Relaxed structures: R3m NiS(10-11) on Pbcn AlTaO4(010)

3 cells of NiS(10-11) on 4 of AlTaO4(010), with [1-210] along [001]; the film is strained by +1.7% and +0.3% in the plane and −0.8% along its normal. The learned potential PET-MAD placed the film on the substrate, for up to three pairs of terminations. DFT then relaxed up to 6 Å on each side of the interface, with the rest of the substrate held and the rest of the film rigid, and the same atoms of each slab alone.

The interface (32 Al, 36 Ni, 128 O, 36 S and 32 Ta atoms), relaxed in r2SCAN+rVV10:
264
Lattice="0 9.4976 0 -8.925 -4.7488 0 0 0 48" pbc="T T F"
O -5.641 -2.246 7.089
O -7.745 -0.127 7.088
O -3.282 -0.127 7.088
O -5.641 2.503 7.089
O -1.179 2.503 7.089
O -7.745 4.622 7.088
O -3.282 4.622 7.088
O -1.179 7.251 7.089
Al -4.462 1.188 7.45
Al 0 1.188 7.45
Al -4.462 5.936 7.45
Al 0 5.936 7.45
Ta -6.694 -1.187 8.27
Ta -2.231 -1.187 8.27
Ta -6.694 3.562 8.27
Ta -2.231 3.562 8.27
O -7.96 -2.663 8.63
O -5.427 0.291 8.63
O -0.965 0.291 8.63
O -7.96 2.085 8.63
O -3.498 2.085 8.63
O -5.427 5.04 8.63
O -0.965 5.04 8.63
O -3.498 6.834 8.63
O -5.701 -2.028 10.008
O -7.687 -0.345 10.009
O -3.224 -0.345 10.009
O -5.701 2.721 10.008
O -1.238 2.721 10.008
O -7.687 4.404 10.009
O -3.224 4.404 10.009
O -1.238 7.47 10.008
Ta -4.463 1.187 10.31
Ta -0.001 1.187 10.31
Ta -4.463 5.936 10.31
Ta -0.001 5.936 10.31
Al -6.694 -1.188 11.376
Al -2.232 -1.188 11.376
Al -6.694 3.561 11.376
Al -2.232 3.561 11.376
O -7.735 -2.731 11.515
O -5.65 0.355 11.516
O -1.188 0.355 11.516
O -7.735 2.018 11.515
O -3.273 2.018 11.515
O -5.65 5.104 11.516
O -1.188 5.104 11.516
O -3.273 6.766 11.515
O -5.655 -2.011 12.794
O -7.732 -0.363 12.794
O -3.27 -0.363 12.794
O -5.655 2.737 12.794
O -1.193 2.737 12.794
O -7.732 4.386 12.794
O -3.27 4.386 12.794
O -1.193 7.486 12.794
Al -6.694 -3.562 12.881
Al -6.694 1.187 12.881
Al -2.231 1.187 12.881
Al -2.231 5.936 12.881
Ta -4.463 -1.187 14.045
Ta -4.463 3.562 14.045
Ta 0 3.562 14.045
Ta 0 8.31 14.045
O -7.704 -2.762 14.259
O -5.683 0.387 14.259
O -1.221 0.387 14.259
O -7.704 1.987 14.259
O -3.242 1.987 14.259
O -5.683 5.136 14.259
O -1.221 5.136 14.259
O -3.242 6.736 14.259
O -5.473 -1.987 15.673
O -7.915 -0.387 15.673
O -3.452 -0.387 15.673
O -5.473 2.762 15.673
O -1.01 2.762 15.673
O -7.915 4.362 15.673
O -3.452 4.362 15.673
O -1.01 7.51 15.673
Ta -6.694 -3.562 15.886
Ta -6.694 1.187 15.886
Ta -2.231 1.187 15.886
Ta -2.231 5.936 15.886
O -7.886 -2.737 17.138
Al -4.463 -1.187 17.05
O -5.501 0.363 17.138
O -1.039 0.363 17.138
O -7.886 2.011 17.138
O -3.424 2.011 17.138
Al -4.463 3.562 17.05
Al 0 3.562 17.05
O -5.501 5.112 17.138
O -1.039 5.112 17.138
O -3.424 6.76 17.138
Al 0 8.31 17.05
O -5.501 -2.011 18.423
O -7.886 -0.363 18.423
O -3.424 -0.363 18.423
O -5.501 2.737 18.423
O -1.039 2.737 18.423
O -7.886 4.386 18.423
O -3.424 4.386 18.423
O -1.039 7.486 18.423
Al -4.463 1.187 18.511
Al 0 1.187 18.511
Al -4.463 5.936 18.511
Al 0 5.936 18.511
Ta -6.694 -1.187 19.675
Ta -2.231 -1.187 19.675
Ta -6.694 3.562 19.675
Ta -2.231 3.562 19.675
O -7.915 -2.762 19.889
O -5.473 0.387 19.889
O -1.01 0.387 19.889
O -7.915 1.987 19.889
O -3.452 1.987 19.889
O -5.473 5.136 19.889
O -1.01 5.136 19.889
O -3.452 6.736 19.889
O -5.683 -1.987 21.302
O -7.704 -0.387 21.302
O -3.242 -0.387 21.302
O -5.683 2.762 21.302
O -1.221 2.762 21.302
O -7.704 4.362 21.302
O -3.242 4.362 21.302
O -1.221 7.51 21.302
Ta -4.463 1.187 21.516
Ta 0 1.187 21.516
Ta -4.463 5.936 21.516
Ta 0 5.936 21.516
Al -6.694 -1.187 22.68
Al -2.231 -1.187 22.68
Al -6.694 3.562 22.68
Al -2.231 3.562 22.68
O -7.732 -2.737 22.767
O -5.655 0.363 22.767
O -1.193 0.363 22.767
O -7.732 2.011 22.767
O -3.27 2.011 22.767
O -5.655 5.112 22.767
O -1.193 5.112 22.767
O -3.27 6.76 22.767
O -5.647 -2.012 24.048
O -7.732 -0.365 24.045
O -5.659 2.726 24.049
O -3.277 4.385 24.033
O -1.181 7.489 24.041
O -3.271 -0.353 24.054
O -1.188 2.728 24.052
O -7.734 4.392 24.052
Al -2.228 5.938 24.147
Al -6.7 1.189 24.172
Al -2.222 1.186 24.172
Al -6.694 5.935 24.176
Ta -4.475 -1.172 25.274
Ta -8.92 3.55 25.276
Ta -4.462 3.575 25.262
Ta -0.014 3.593 25.278
O -5.705 0.362 25.542
O -1.224 0.357 25.548
O -7.694 2.006 25.549
O -5.681 5.106 25.528
O -1.22 5.12 25.486
O -3.23 6.781 25.494
O -7.655 -2.738 25.566
O -3.213 2.005 25.557
O -5.395 -2.037 26.944
O -7.988 -0.329 26.924
O -0.932 2.658 26.935
O -7.904 4.441 26.944
O -3.509 4.441 26.863
O -0.95 7.495 26.948
O -3.538 -0.271 26.97
O -5.417 2.657 26.979
Ta -6.686 -3.509 27.234
Ta -2.227 1.199 27.223
Ta -2.277 6.021 27.198
Ta -6.703 1.15 27.256
Al -4.386 3.557 28.125
Al -4.456 -1.148 28.238
Al -8.816 3.561 28.185
Al -0.041 3.586 28.199
O -1.273 4.923 28.265
O -7.712 -2.517 28.423
O -7.796 2.103 28.41
O -3.214 2.231 28.43
O -3.322 6.947 28.431
O -1.149 0.14 28.508
O -5.507 4.976 28.495
O -5.84 0.035 28.576
Ni -1.372 -0.45 30.336
S -7.338 4.167 30.319
S -3.543 -0.397 30.351
Ni -5.148 4.424 30.38
S -0.215 4.152 30.502
Ni -6.971 -0.482 30.573
S -3.905 2.911 31.499
S -3.785 5.79 31.512
Ni -4.577 -1.663 31.751
Ni -4.604 0.84 31.786
Ni -1.623 5.488 31.81
S -0.92 7.509 31.794
S -0.886 1.097 31.859
Ni -1.645 3.094 31.865
Ni -7.677 -3.967 32.03
S -6.694 -2.027 32.029
S -6.716 1.1 32.036
Ni -7.723 3.007 32.128
S -3.553 -0.426 33.321
S -6.474 4.302 33.348
Ni -4.156 4.323 33.26
S -0.589 4.318 33.377
Ni -1.255 -0.456 33.451
Ni -7.157 -0.461 33.604
Ni -4.921 -1.656 34.496
Ni -4.918 0.786 34.509
Ni -7.857 -3.98 34.564
Ni -7.868 3.063 34.613
Ni -1.95 3.083 34.553
Ni -1.947 5.533 34.559
S -4.09 2.787 34.956
S -4.098 5.839 34.953
S -1.089 1.107 35.064
S -1.097 7.503 35.066
S -6.992 -2.034 35.172
S -7.002 1.131 35.169
S -4.298 -0.437 36.265
S -7.273 4.312 36.265
S -1.323 4.312 36.265
Ni -7.974 -0.437 36.504
Ni -2.024 -0.437 36.504
Ni -4.999 4.312 36.504
Ni -5.953 -1.679 37.408
Ni -5.953 0.803 37.411
Ni -0.003 0.803 37.411
Ni -2.978 3.07 37.408
Ni -2.978 5.552 37.411
Ni -0.003 7.819 37.408
S -8.087 -1.979 38.085
S -8.086 1.106 38.085
S -2.136 1.106 38.085
S -5.112 2.77 38.085
S -5.111 5.855 38.085
S -2.137 7.519 38.085
S -5.36 -0.44 39.265
S -8.335 4.309 39.265
S -2.385 4.309 39.265
Ni -3.051 -0.437 39.573
Ni -6.026 4.311 39.573
Ni -0.076 4.311 39.573
Ni -6.935 -1.845 40.017
Ni -6.935 0.965 40.017
Ni -0.985 0.965 40.017
Ni -3.96 2.904 40.017
Ni -3.96 5.714 40.017
Ni -0.985 7.653 40.017
S -8.82 -2.179 40.984
S -8.818 1.303 40.985
S -2.868 1.303 40.985
S -5.845 2.57 40.984
S -5.843 6.052 40.985
S -2.87 7.319 40.984

The strained slab of R3m NiS(10-11) alone (36 Ni and 36 S atoms), relaxed in r2SCAN+rVV10:
72
Lattice="0 9.4976 0 -8.925 -4.7488 0 0 0 24" pbc="T T F"
S -4.016 -0.467 6.558
S -6.99 4.281 6.558
S -1.04 4.281 6.558
Ni -8.281 -0.469 7.816
Ni -2.332 -0.469 7.816
Ni -5.306 4.28 7.816
S -6.768 -1.988 8.206
S -6.768 1.054 8.219
S -0.818 1.054 8.219
S -3.793 2.761 8.206
S -3.793 5.803 8.219
S -0.818 7.51 8.206
Ni -7.567 -3.991 8.279
Ni -4.591 -1.688 8.278
Ni -4.592 0.758 8.279
Ni -7.566 3.061 8.278
Ni -1.616 3.061 8.278
Ni -1.617 5.507 8.279
S -3.489 -0.46 9.771
S -6.464 4.288 9.771
S -0.514 4.288 9.771
Ni -7.052 -0.462 9.918
Ni -1.102 -0.462 9.918
Ni -4.077 4.287 9.918
Ni -7.845 -3.972 10.949
Ni -4.87 0.776 10.949
Ni -1.894 5.525 10.949
Ni -4.872 -1.698 10.953
Ni -7.847 3.051 10.953
Ni -1.897 3.051 10.953
S -6.983 -2.024 11.508
S -6.982 1.105 11.51
S -1.032 1.105 11.51
S -4.008 2.725 11.508
S -4.007 5.853 11.51
S -1.034 7.474 11.508
S -4.271 -0.46 12.676
S -7.246 4.288 12.676
S -1.296 4.288 12.676
Ni -7.946 -0.461 12.915
Ni -1.996 -0.461 12.915
Ni -4.971 4.288 12.915
Ni -8.9 -3.97 13.823
Ni -5.925 -1.703 13.819
Ni -5.925 0.779 13.823
Ni -8.9 3.046 13.819
Ni -2.95 3.046 13.819
Ni -2.95 5.528 13.823
S -8.059 -2.002 14.497
S -8.058 1.082 14.497
S -2.108 1.082 14.497
S -5.084 2.746 14.497
S -5.083 5.831 14.497
S -2.109 7.495 14.497
S -5.332 -0.464 15.677
S -8.307 4.285 15.677
S -2.357 4.285 15.677
Ni -3.023 -0.461 15.984
Ni -5.998 4.287 15.984
Ni -0.048 4.287 15.984
Ni -6.908 -1.869 16.429
Ni -6.907 0.941 16.428
Ni -0.958 0.941 16.428
Ni -3.933 2.88 16.429
Ni -3.933 5.69 16.428
Ni -0.958 7.629 16.429
S -8.793 -2.202 17.395
S -8.791 1.279 17.397
S -2.841 1.279 17.397
S -5.818 2.547 17.395
S -5.816 6.028 17.397
S -2.843 7.295 17.395
